Relaxed structures from a DFT study of interstitial O at the 1/2⟨110⟩ 60° dislocation in Cu (Fm-3m)

They can include metastable forms and reference structures, such as a clean host or a free molecule. Learned potentials proposed many of the starting structures, and made any amorphous part.

The defect in the perfect supercell (Cu243O), relaxed in PBEsol with the first 27 atoms held:
244
Lattice="19.6389 0 1.2598 10.9105 18.5157 1.2598 0 0 7.559" pbc="T T T"
Cu 8.001 2.057 1.26
Cu 5.092 4.115 1.26
Cu 5.819 2.057 2.52
Cu 2.91 4.115 2.52
Cu 11.638 4.115 2.52
Cu 17.457 6.172 2.52
Cu 21.821 6.172 2.52
Cu 18.912 8.229 2.52
Cu 8.001 2.057 3.78
Cu 5.092 4.115 3.78
Cu 19.639 6.172 3.78
Cu 5.819 2.057 5.039
Cu 2.91 4.115 5.039
Cu 11.638 4.115 5.039
Cu 17.457 6.172 5.039
Cu 21.821 6.172 5.039
Cu 18.912 8.229 5.039
Cu 8.001 2.057 6.299
Cu 5.092 4.115 6.299
Cu 19.639 6.172 6.299
Cu 5.819 2.057 7.559
Cu 2.91 4.115 7.559
Cu 11.638 4.115 7.559
Cu 17.457 6.172 7.559
Cu 21.821 6.172 7.559
Cu 18.912 8.229 7.559
Cu 19.639 6.172 8.819
Cu 9.477 10.202 1.223
Cu 10.941 12.329 1.243
Cu 2.208 0.032 1.259
Cu 6.556 0.003 1.259
Cu 10.908 0.004 1.261
Cu 15.263 0.034 1.259
Cu 3.643 2.068 1.26
Cu 12.362 2.065 1.261
Cu 16.728 2.073 1.26
Cu 9.457 4.106 1.258
Cu 13.817 4.128 1.261
Cu 6.544 6.158 1.258
Cu 10.913 6.159 1.258
Cu 15.275 6.179 1.26
Cu 7.998 8.192 1.254
Cu 12.365 8.229 1.259
Cu 13.821 10.289 1.261
Cu 27.491 14.508 2.343
Cu 4.379 0.008 2.521
Cu 8.731 0.002 2.52
Cu 13.087 0.01 2.519
Cu 17.455 0.016 2.518
Cu 1.456 2.068 2.52
Cu 10.182 2.058 2.52
Cu 14.541 2.077 2.519
Cu 18.911 2.07 2.519
Cu 7.274 4.106 2.52
Cu 16.001 4.124 2.519
Cu 20.367 4.12 2.519
Cu 4.357 6.163 2.52
Cu 8.729 6.151 2.52
Cu 13.092 6.178 2.519
Cu 5.799 8.197 2.52
Cu 10.189 8.194 2.519
Cu 14.547 8.234 2.519
Cu 23.267 8.225 2.519
Cu 7.224 10.196 2.521
Cu 11.636 10.282 2.52
Cu 16.002 10.287 2.519
Cu 20.359 10.285 2.52
Cu 24.713 10.276 2.518
Cu 8.712 12.023 2.514
Cu 17.456 12.342 2.52
Cu 21.808 12.341 2.52
Cu 26.151 12.324 2.51
Cu 13.103 12.353 2.518
O 8.789 13.859 2.537
Cu 14.589 14.411 2.518
Cu 18.911 14.401 2.52
Cu 23.243 14.402 2.522
Cu 10.5 14.524 2.505
Cu 11.71 16.539 2.518
Cu 16.026 16.466 2.519
Cu 20.363 16.46 2.521
Cu 24.714 16.472 2.521
Cu 29.108 16.5 2.506
Cu 2.186 0.004 3.778
Cu 6.553 0.002 3.78
Cu 10.908 0.004 3.779
Cu 15.263 0.035 3.779
Cu 19.643 0.022 3.781
Cu 3.638 2.059 3.78
Cu 12.362 2.064 3.779
Cu 16.727 2.073 3.779
Cu 9.456 4.106 3.781
Cu 13.817 4.127 3.778
Cu 18.184 4.12 3.78
Cu 6.543 6.157 3.781
Cu 10.914 6.159 3.781
Cu 15.275 6.179 3.778
Cu 7.997 8.191 3.785
Cu 12.366 8.229 3.779
Cu 16.731 8.229 3.779
Cu 21.089 8.228 3.78
Cu 9.476 10.203 3.816
Cu 13.821 10.289 3.777
Cu 18.181 10.285 3.779
Cu 22.536 10.284 3.78
Cu 10.941 12.329 3.791
Cu 15.28 12.345 3.779
Cu 19.633 12.341 3.779
Cu 23.986 12.342 3.781
Cu 12.457 14.412 3.814
Cu 16.745 14.403 3.78
Cu 21.08 14.402 3.78
Cu 25.399 14.409 3.782
Cu 13.857 16.475 3.783
Cu 18.194 16.461 3.781
Cu 22.54 16.463 3.78
Cu 26.885 16.51 3.78
Cu 4.367 0.001 5.039
Cu 8.731 0.002 5.04
Cu 13.085 0.014 5.036
Cu 17.452 0.025 5.044
Cu 1.456 2.059 5.038
Cu 10.184 2.054 5.04
Cu 14.54 2.083 5.037
Cu 18.911 2.067 5.041
Cu 7.273 4.109 5.041
Cu 16.001 4.128 5.038
Cu 20.367 4.118 5.04
Cu 4.364 6.173 5.04
Cu 8.73 6.155 5.043
Cu 13.095 6.176 5.037
Cu 5.818 8.227 5.039
Cu 10.194 8.196 5.048
Cu 14.55 8.232 5.037
Cu 23.267 8.225 5.041
Cu 7.272 10.28 5.038
Cu 11.649 10.278 5.045
Cu 16.004 10.286 5.038
Cu 20.36 10.284 5.04
Cu 24.71 10.275 5.043
Cu 13.108 12.34 5.045
Cu 17.458 12.342 5.038
Cu 21.806 12.341 5.04
Cu 14.586 14.402 5.048
Cu 18.913 14.401 5.038
Cu 23.241 14.402 5.041
Cu 11.646 16.463 5.035
Cu 16.02 16.462 5.042
Cu 20.365 16.461 5.038
Cu 24.714 16.471 5.04
Cu 8.723 12.329 5.054
Cu 26.149 12.323 5.052
Cu 10.198 14.414 5.051
Cu 29.103 16.497 5.05
Cu 27.469 14.511 5.226
Cu 2.187 0.004 6.298
Cu 6.552 0.003 6.298
Cu 10.911 0.002 6.299
Cu 19.638 0.003 6.298
Cu 15.256 0.05 6.3
Cu 3.638 2.059 6.298
Cu 12.364 2.064 6.3
Cu 16.727 2.081 6.299
Cu 9.458 4.104 6.299
Cu 13.816 4.128 6.299
Cu 18.185 4.122 6.299
Cu 6.547 6.17 6.299
Cu 10.918 6.156 6.298
Cu 15.275 6.179 6.299
Cu 8.004 8.222 6.299
Cu 12.375 8.223 6.298
Cu 16.731 8.23 6.299
Cu 21.091 8.228 6.3
Cu 9.463 10.269 6.298
Cu 13.826 10.285 6.299
Cu 18.182 10.285 6.299
Cu 22.539 10.284 6.301
Cu 10.911 12.346 6.297
Cu 15.287 12.34 6.298
Cu 19.629 12.341 6.299
Cu 23.979 12.342 6.305
Cu 12.388 14.402 6.295
Cu 16.752 14.4 6.298
Cu 21.075 14.4 6.298
Cu 25.372 14.415 6.328
Cu 13.83 16.458 6.297
Cu 18.194 16.46 6.299
Cu 22.536 16.463 6.297
Cu 26.873 16.535 6.324
Cu 10.194 8.195 7.549
Cu 8.726 12.328 7.543
Cu 13.11 12.34 7.55
Cu 10.201 14.413 7.54
Cu 14.588 14.403 7.547
Cu 4.379 0.009 7.557
Cu 8.732 0.002 7.558
Cu 13.084 0.015 7.562
Cu 17.452 0.025 7.553
Cu 1.457 2.068 7.558
Cu 10.183 2.055 7.559
Cu 14.54 2.084 7.561
Cu 18.911 2.068 7.557
Cu 7.273 4.109 7.557
Cu 16.001 4.127 7.56
Cu 20.366 4.118 7.558
Cu 4.364 6.172 7.559
Cu 8.731 6.156 7.554
Cu 13.095 6.176 7.56
Cu 5.818 8.226 7.559
Cu 14.55 8.233 7.56
Cu 23.274 8.229 7.56
Cu 7.274 10.28 7.561
Cu 11.648 10.278 7.551
Cu 16.003 10.286 7.56
Cu 20.36 10.284 7.559
Cu 24.728 10.288 7.56
Cu 17.457 12.342 7.56
Cu 21.801 12.34 7.56
Cu 26.173 12.352 7.56
Cu 18.912 14.401 7.559
Cu 23.226 14.406 7.562
Cu 27.619 14.418 7.562
Cu 11.648 16.464 7.559
Cu 16.02 16.463 7.555
Cu 20.367 16.459 7.559
Cu 24.693 16.486 7.562
Cu 29.086 16.47 7.558
Cu 19.645 0.024 8.815
Cu 18.185 4.122 8.819
Cu 16.731 8.229 8.819
Cu 21.091 8.228 8.818
Cu 18.182 10.286 8.819
Cu 22.539 10.284 8.819
Cu 15.28 12.345 8.818
Cu 19.63 12.341 8.82
Cu 23.98 12.343 8.815
Cu 12.465 14.414 8.778
Cu 16.746 14.402 8.817
Cu 21.075 14.399 8.822
Cu 25.378 14.415 8.8
Cu 13.859 16.477 8.813
Cu 18.194 16.461 8.816
Cu 22.535 16.463 8.823
Cu 26.875 16.531 8.797
